Relaxed structures: AgNbO3/NaSbO3 on NaTa0.5Sb0.5O3(001)

Each layer is strained to the substrate's lattice, and an alloy is one ordered cell. In a superlattice, the layers' middles were held while the interfaces relaxed.

Bulk AgNbO3, strained in its (001) plane, started from a⁻a⁻c⁺ tilts (AgNbO3), relaxed in r2SCAN:
{"group": "Pnma", "cell": {"a": 5.458, "b": 7.958, "c": 5.458}, "sites": [["Ag", "4c", 0.0096, 0.75, 0.5006], ["Nb", "4a", 0, 0, 0], ["O", "4c", 0.0105, 0.25, 0.0422], ["O", "8d", 0.1999, 0.0214, 0.6995]]}

Bulk AgNbO3, strained in its (001) plane, started from a⁻a⁻c⁻ tilts (AgNbO3), relaxed in r2SCAN:
{"group": "C2/c", "cell": {"a": 9.565, "b": 5.458, "c": 5.458, "beta": 123.66}, "sites": [["Ag", "4e", 0, 0.2456, 0.75], ["Nb", "4d", 0.25, 0.25, 0.5], ["O", "4e", 0, 0.2058, 0.25], ["O", "8f", 0.2279, 0.4513, 0.7769]]}

A superlattice of the two layers (11 Ag, 13 Na, 11 Nb, 72 O and 13 Sb atoms), relaxed in r2SCAN:
120
Lattice="5.458 0 0 0 5.458 0 0 0 46.7926" pbc="T T T"
Nb 0.003 0.009 0.026
Sb 2.725 2.733 0.024
O 3.835 1.115 0.256
O 4.336 3.839 0.255
O 0.29 0.065 2.004
Ag 5.421 2.624 1.996
O 2.409 2.808 1.987
Ag 2.747 5.37 2.003
O 3.85 1.129 3.791
O 4.347 3.854 3.794
Nb 2.7 2.621 3.981
Nb 0.038 5.35 3.983
O 1.08 1.649 4.188
O 1.66 4.379 4.187
Ag 2.768 0.024 5.98
O 2.965 2.669 5.962
Ag 5.422 2.754 5.979
O 5.22 5.401 5.975
O 1.089 1.638 7.788
O 1.64 4.367 7.788
Nb 0 0 7.958
Nb 2.729 2.729 7.958
O 3.818 1.091 8.129
O 4.369 3.82 8.129
O 0.23 0.057 9.948
Ag 0.003 2.676 9.948
O 2.499 2.786 9.948
Ag 2.726 5.405 9.948
O 3.818 1.091 11.767
O 4.369 3.82 11.767
Nb 0 0 11.938
Nb 2.729 2.729 11.938
O 1.089 1.638 12.108
O 1.64 4.367 12.108
Ag 2.732 0.053 13.927
O 2.959 2.672 13.927
Ag 5.455 2.782 13.927
O 5.228 5.401 13.927
O 1.071 1.654 15.724
O 1.656 4.383 15.738
Nb 2.697 2.634 15.912
Nb 0.019 5.362 15.922
O 3.835 1.116 16.096
O 4.348 3.844 16.105
O 0.255 0.085 17.904
Ag 0.003 2.653 17.899
O 2.457 2.782 17.906
Ag 2.717 5.405 17.902
O 4.375 3.813 19.638
O 3.801 1.071 19.708
Nb 5.415 0.098 19.893
Nb 2.743 2.843 19.88
O 1.158 1.554 20.122
O 1.616 4.328 20.113
Na 2.694 0.204 21.829
Ag 0.025 2.843 21.833
O 3.086 2.675 21.853
O 5.088 5.357 21.858
O 1.133 1.603 23.47
O 1.658 4.376 23.501
Sb 2.742 2.74 23.799
Sb 0.007 5.448 23.798
O 3.856 1.13 24.101
O 4.339 3.868 24.173
O 0.472 0.135 25.717
Na 5.427 2.526 25.725
O 2.259 2.839 25.715
Na 2.766 5.271 25.704
O 3.851 1.13 27.289
O 4.34 3.858 27.293
Sb 0 0.001 27.633
Sb 2.731 2.73 27.633
O 1.123 1.599 27.978
O 1.609 4.328 27.971
Na 2.69 0.199 29.548
O 3.208 2.606 29.55
Na 0.04 2.928 29.549
O 4.98 5.335 29.549
O 1.123 1.597 31.121
O 1.606 4.326 31.121
Sb 0 0 31.465
Sb 2.729 2.729 31.465
O 3.852 1.132 31.81
O 4.335 3.861 31.81
O 0.479 0.123 33.381
Na 5.419 2.53 33.381
O 2.25 2.852 33.381
Na 2.768 5.259 33.381
O 3.852 1.132 34.953
O 4.335 3.861 34.953
Sb 0 0 35.297
Sb 2.729 2.729 35.297
O 1.123 1.597 35.641
O 1.606 4.326 35.641
Na 2.69 0.199 37.213
O 3.208 2.606 37.213
Na 0.039 2.928 37.213
O 4.979 5.335 37.213
O 1.122 1.597 38.786
O 1.606 4.327 38.784
Sb 0 0 39.127
Sb 2.729 2.729 39.13
O 3.852 1.131 39.474
O 4.336 3.861 39.474
O 0.478 0.12 41.043
Na 5.418 2.531 41.049
O 2.252 2.854 41.046
Na 2.768 5.258 41.046
O 3.844 1.123 42.627
O 4.338 3.852 42.635
Sb 2.725 2.725 42.964
Sb 0.001 5.456 42.956
O 1.115 1.604 43.298
O 1.61 4.329 43.308
Na 2.715 0.169 44.898
O 3.177 2.614 44.884
Na 0.028 2.906 44.896
O 5.067 5.38 44.881
O 1.153 1.57 46.53
O 1.576 4.294 46.525
